Relaxed structures: amorphous Fe55B25Ti20

A learned potential made each cell by melting and quenching, and DFT then relaxed it at 0 K.

A cell of the glass, with its volume free (B24Fe54Ti20), relaxed in r2SCAN:
98
Lattice="10.2793 0 0 0 10.2793 0 0 0 10.2793" pbc="T T T"
Fe 6.827 2.396 0.235
Fe 0.658 2.111 0.317
Ti 8.269 9.027 0.324
Ti 5.403 0.309 0.405
Fe 9.243 6.672 0.394
Fe 1.116 5.626 0.551
B 2.78 1.195 0.709
Ti 5.105 7.553 0.721
Fe 9.437 3.973 0.881
Ti 7.048 5.022 0.938
Fe 3.058 9.295 0.905
Fe 4.346 5.136 0.951
Fe 8.624 1.088 1.141
Fe 0.877 8.072 1.068
Fe 4.413 2.612 1.195
B 2.226 2.346 1.86
B 7.837 2.975 1.883
Ti 0.844 0.253 2.009
Fe 7.319 7.44 2.076
Fe 1.221 4.157 2.318
Fe 9.89 6.256 2.633
Ti 2.502 6.628 2.571
Fe 4.759 8.838 2.623
Fe 7.028 10.062 2.555
Fe 3.561 0.918 2.682
B 5.577 1.716 2.684
Fe 9.681 2.52 2.766
Fe 6.081 3.822 2.819
Fe 9.114 8.822 2.807
B 8.2 4.032 3.136
Fe 5.167 6.229 3.071
Ti 3.506 3.819 3.231
B 9.033 0.55 3.277
B 0.648 7.965 3.336
Fe 2.404 9.016 3.254
Fe 7.383 1.838 3.693
Fe 1.521 2.124 3.748
Fe 7.582 5.884 3.899
Fe 6.474 8.283 4.114
Ti 10.075 4.526 4.418
Ti 5.13 0.247 4.536
B 2.573 0.282 4.521
B 5.34 4.751 4.586
Fe 5.11 2.729 4.792
Fe 9.318 7.555 4.841
Fe 0.575 9.706 4.752
B 3.295 1.793 4.885
Ti 3.788 8.061 4.904
Fe 9.527 1.799 4.988
Fe 3.509 5.692 5.046
Fe 1.297 6.759 5.194
Ti 7.339 3.739 5.447
Ti 8.082 9.991 5.374
Fe 5.871 6.436 5.553
B 7.461 7.641 5.747
Fe 1.45 1.518 5.934
Ti 2.312 3.803 5.88
Fe 8.6 5.644 6.407
B 10.253 8.638 6.405
Fe 6.37 1.386 6.543
B 0.5 5.149 6.495
Fe 5.873 9.065 6.609
B 8.383 1.843 6.842
Fe 9.884 3.271 6.779
Fe 4.194 2.174 6.924
Fe 4.806 4.51 6.874
Ti 3.165 10.231 6.851
B 6.625 5.411 7.218
B 6.698 7.155 7.296
Ti 10.191 0.463 7.388
Fe 0.009 6.873 7.395
Fe 8.395 8.393 7.376
Ti 4.269 7.014 7.478
Fe 1.947 8.202 7.533
Fe 2.077 5.512 7.9
Fe 1.619 2.457 8.107
B 3.296 3.686 8.107
B 5.296 0.174 8.154
Ti 7.39 3.545 8.246
Ti 7.638 0.408 8.548
Fe 8.054 6.338 8.644
B 5.767 1.747 8.651
Ti 10.107 4.731 8.809
B 3.877 5.132 8.892
Fe 6.28 8.462 8.895
Fe 3.918 9.068 8.948
Fe 9.275 2.278 9.037
Fe 10.14 8.743 8.958
Fe 3.638 1.486 9.135
Fe 5.765 5.889 9.103
B 0.97 6.973 9.254
Fe 1.632 0.194 9.431
Fe 5.06 3.518 9.37
B 1.938 8.486 9.56
B 9.825 0.348 9.843
Fe 2.997 6.789 9.88
Ti 2.486 3.741 10.27
B 7.158 7.073 10.254

A cell of the glass, with its volume free (B26Fe56Ti20), relaxed in r2SCAN:
102
Lattice="10.3882 0 0 0 10.3882 0 0 0 10.3882" pbc="T T T"
B 6.666 0.146 0.094
Fe 1.534 8.516 0.12
Fe 9.746 9.294 0.128
Fe 6.732 2.291 0.327
B 8.732 2.861 0.33
B 5.818 4.331 0.276
Fe 9.844 4.732 0.251
Fe 3.595 4.436 0.511
Fe 4.71 0.677 0.72
B 7.665 9.096 0.703
B 4.87 2.825 0.866
Fe 8.454 0.744 0.975
Fe 1.498 3.271 1.105
Fe 1.671 5.95 1.119
Fe 5.304 6.234 1.128
Fe 2.28 0.517 1.278
Fe 9.819 6.935 1.27
Ti 7.813 4.794 1.545
Ti 3.471 8.607 1.888
B 7.987 2.509 1.957
Fe 7.193 7.429 1.983
Fe 0.164 0.658 2.23
Fe 3.567 2.499 2.308
Fe 9.905 2.993 2.335
B 0.023 5.059 2.256
Fe 5.481 4.155 2.415
Fe 0.894 8.73 2.352
Fe 8.945 9.071 2.538
Ti 6.339 9.711 2.507
Fe 6.136 1.811 2.557
B 1.573 1.999 2.865
Fe 4.195 0.496 3.313
Fe 8.461 0.96 3.427
Fe 1.794 4.091 3.354
Ti 3.705 6.245 3.367
Fe 1.099 6.551 3.404
Fe 9.098 6.559 3.463
B 5.826 7.764 3.669
B 3.849 4.004 3.751
Fe 6.748 5.945 3.773
Fe 1.929 0.076 3.969
B 2.195 8.235 3.987
Ti 7.743 3.412 4.091
B 10.05 10.195 4.119
Fe 10.011 4.577 4.295
Fe 4.066 8.706 4.328
B 5.189 4.85 4.415
Fe 2.781 2.3 4.694
Fe 0.267 8.43 4.719
Fe 6.724 0.602 4.85
Ti 0.08 2.033 4.793
Ti 8.006 8.266 4.843
B 5.948 9.083 4.816
Ti 5.208 2.62 4.862
B 1.586 5.356 4.894
B 8.301 5.522 5.192
B 8.268 1.779 5.578
Fe 2.489 7.006 5.689
B 0.539 10.305 5.739
Ti 5.35 7.017 5.846
Ti 4.477 0.173 5.917
Ti 3.523 4.623 5.942
Fe 6.509 4.693 6.014
Fe 2.346 9.308 6.042
Ti 10.302 6.464 6.136
Fe 0.97 4.013 6.275
Fe 8.962 0.024 6.388
Fe 8.797 3.658 6.456
Fe 1.953 1.259 6.584
B 0.384 8.771 6.688
Fe 6.709 9.468 6.827
Fe 6.629 2.091 6.87
Fe 7.817 6.246 7.121
Fe 4.07 2.199 7.213
B 5.378 3.818 7.358
B 3.566 6.498 7.407
B 2.255 3.087 7.504
Fe 9.028 8.202 7.618
B 1.922 5.859 7.719
Fe 4.392 8.471 7.726
B 3.179 0.056 7.817
Fe 0.287 2.352 7.813
B 6.596 7.782 8.029
Fe 2.012 7.99 7.976
Fe 9.725 5.053 8.122
Fe 5.528 5.928 8.345
Fe 3.552 4.473 8.368
Ti 0.763 10.185 8.421
Fe 5.337 0.443 8.628
Ti 8.149 1.387 8.752
Ti 7.426 4.12 8.817
Fe 7.734 9.424 9.027
Fe 5.185 2.982 9.196
Fe 1.372 4.275 9.246
Ti 0.317 6.889 9.238
B 9.633 3.246 9.261
Ti 2.827 1.893 9.442
Ti 3.27 6.717 9.708
Fe 3.372 9.608 9.656
Ti 7.869 6.893 9.843
Ti 5.585 8.473 10.14
Fe 0.198 1.606 10.27

A cell of the glass, with its volume free (B24Fe54Ti20), relaxed in r2SCAN:
98
Lattice="10.2842 0 0 0 10.2842 0 0 0 10.2842" pbc="T T T"
Fe 5.576 1.671 0.07
Fe 8.594 4.206 0.106
Ti 8.958 6.665 0.407
Fe 1.491 7.072 0.361
Fe 9.364 2.134 0.608
B 3.665 2.23 0.558
B 6.733 7.633 0.746
Fe 6.587 5.473 0.935
Fe 4.7 3.998 1.012
B 9.739 0.169 1.054
B 2.251 1.463 1.149
Fe 0.513 4.558 1.118
Ti 1.822 9.528 1.081
B 3.782 0.55 1.306
Ti 4.462 7.113 1.303
Fe 8.332 8.916 1.327
B 0.04 8.118 1.585
Fe 7.063 2.971 1.675
B 0.312 6.432 2.049
Fe 2.419 5.76 2.128
B 9.355 3.312 2.216
Fe 0.568 1.809 2.349
Fe 8.673 5.18 2.409
Fe 6.143 9.174 2.376
Ti 2.791 3.375 2.451
Fe 3.793 9.078 2.522
Fe 5.34 1.269 2.578
Fe 8.307 1.037 2.718
Fe 7.001 6.922 2.739
Fe 10.178 9.765 2.988
B 5.411 3.4 3.079
B 6.808 4.608 3.087
Fe 4.845 5.428 3.087
Fe 9.28 7.47 3.344
B 8.014 9.131 3.282
Ti 1.533 7.94 3.428
Ti 2.544 0.725 3.469
B 5.237 7.622 3.496
B 3.623 7.138 3.648
Ti 0.399 5 3.826
B 6.855 10.222 4.038
Fe 8.549 3.434 4.136
B 0.281 0.954 4.412
Fe 2.864 5.236 4.425
Fe 3.914 3.041 4.667
Ti 6.465 2.028 4.782
Fe 6.869 8.228 4.827
Ti 4.603 9.395 4.818
Fe 5.806 4.453 4.982
Ti 7.89 5.762 4.982
Ti 8.999 9.736 5.182
Fe 1.589 9.76 5.342
Ti 1.241 2.81 5.407
Fe 4.936 6.734 5.403
Fe 2.525 7.251 5.7
Fe 3.531 1.013 5.823
Fe 8.89 1.915 5.873
Ti 10.181 7.136 5.933
B 1.448 5.283 6.057
Fe 6.76 0.037 6.223
B 0.281 0.758 6.229
Fe 9.822 4.511 6.39
B 6.743 7.018 6.472
Fe 7.527 3.719 6.63
Fe 3.464 4.922 6.708
B 3.145 2.803 6.767
Fe 5.212 2.972 6.881
Fe 8.16 8.28 6.976
Fe 3.025 9.056 7.236
Fe 5.705 5.464 7.27
Fe 0.494 9.166 7.397
Fe 5.582 8.319 7.494
Fe 1.827 1.186 7.632
B 4.036 6.835 7.691
Fe 8.97 0.259 7.765
Ti 4.804 0.49 7.78
Fe 1.634 3.851 7.791
Fe 7.052 1.731 7.949
Ti 8.099 5.818 8.024
Ti 1.665 6.891 8.065
B 6.972 9.837 8.225
B 9.622 7.485 8.336
Ti 9.495 2.785 8.362
Fe 3.78 2.899 8.784
B 1.79 9.318 9.013
Fe 0.16 5.195 9.082
Ti 6.225 3.974 9.165
Fe 7.742 8.262 9.232
Fe 5.733 6.757 9.341
Fe 3.548 8.156 9.379
Fe 3.16 0.554 9.603
Ti 3.292 5.274 9.556
Fe 0.585 0.78 9.655
Fe 10.082 8.867 9.8
B 7.599 2.38 9.913
Fe 7.959 0.399 10.039
Fe 1.656 2.921 10.042
Ti 5.534 9.476 10.245

A cell of the glass, with its volume free (B26Fe56Ti20), relaxed in r2SCAN:
102
Lattice="10.387 0 0 0 10.387 0 0 0 10.387" pbc="T T T"
Fe 1.711 2.288 0.006
Fe 8.507 3.362 0.119
B 7.056 8.507 0.078
B 3.173 3.958 0.232
Fe 9.629 5.484 0.314
Fe 1.727 10.221 0.262
Ti 4.295 1.983 0.464
B 0.097 3.456 0.54
Fe 6.978 1.644 0.557
Fe 5.683 6.986 0.636
Fe 8.274 9.979 0.68
Fe 3.454 5.947 0.866
B 4.681 4.153 1.178
Ti 7.033 4.784 1.281
Fe 8.255 7.484 1.449
Fe 10.384 9.194 1.524
Fe 3.825 9.854 1.699
Ti 9.749 1.399 1.783
B 1.107 2.886 1.843
B 0.009 7.099 1.825
B 5.558 0.664 1.894
Ti 1.213 5.104 1.887
Fe 2.058 7.693 1.919
Fe 6.377 8.974 2.094
Fe 3.15 3.428 2.334
Fe 2.095 1.067 2.443
Fe 9.484 3.809 2.41
B 7.739 2.751 2.505
Fe 5.641 2.837 2.583
B 4.112 1.39 2.672
B 6.507 6.645 2.733
B 8.552 9.521 2.732
Fe 7.377 0.76 2.839
Fe 4.994 5.232 2.84
Fe 4.383 7.708 2.784
B 3.091 5.999 2.863
Fe 9.125 6.049 3.018
Fe 2.026 9.313 3.51
Fe 9.862 8.242 3.641
Fe 10.247 0.231 3.874
Ti 1.145 2.773 4.023
Ti 7.451 4.55 4.109
Ti 5.024 10.128 4.149
Fe 7.266 7.915 4.186
Ti 1.447 6.844 4.324
Fe 8.975 2.309 4.447
Fe 3.831 2.346 4.473
B 5.13 3.931 4.489
Fe 2.959 4.711 4.459
Fe 6.465 2.039 4.608
Fe 10.264 4.673 4.605
Fe 8.018 10.044 4.863
Ti 5.203 6.309 5.014
Fe 2.235 0.513 5.191
Fe 3.29 8.574 5.519
B 0.393 1.365 5.666
Ti 9.204 6.644 5.756
B 2.979 6.31 5.88
Ti 0.291 9.394 5.955
B 0.079 2.984 6.142
B 7.808 2.405 6.151
Fe 5.744 8.844 6.187
Fe 2.169 2.772 6.337
Fe 6.28 3.708 6.319
B 7.274 5.492 6.269
B 7.009 7.155 6.337
Fe 8.862 4.129 6.518
Fe 1.228 4.949 6.542
Fe 6.734 0.715 6.655
Ti 4.106 1.057 6.654
Ti 3.935 4.386 6.809
B 4.125 7.111 6.914
Fe 8.171 8.788 6.99
Fe 9.195 1.056 7.062
B 2.364 9.711 7.055
Ti 1.73 7.434 7.426
Fe 5.682 5.791 7.489
B 9.866 7.835 7.539
Ti 1.318 1.127 7.893
Fe 3.95 8.868 7.926
B 5.466 10.117 8.102
B 5.81 3.751 8.237
Fe 7.755 2.583 8.259
Fe 10.124 5.991 8.255
Ti 10.303 3.499 8.513
Ti 6.013 7.841 8.541
Fe 3.135 2.966 8.641
Fe 5.575 1.722 8.694
Ti 7.694 5.215 8.679
Fe 3.629 6.457 8.844
B 2.075 9.256 8.798
Fe 7.506 10.32 8.845
Ti 10.122 9.535 8.904
Fe 3.511 0.401 9.093
Fe 1.831 4.953 9.338
Fe 8.534 7.675 9.296
Fe 9.513 1.356 9.698
Fe 4.952 4.751 9.676
B 6.525 3.381 9.795
Ti 1.096 7.323 10.141
Fe 3.545 8.333 10.318
Fe 5.547 9.945 10.309
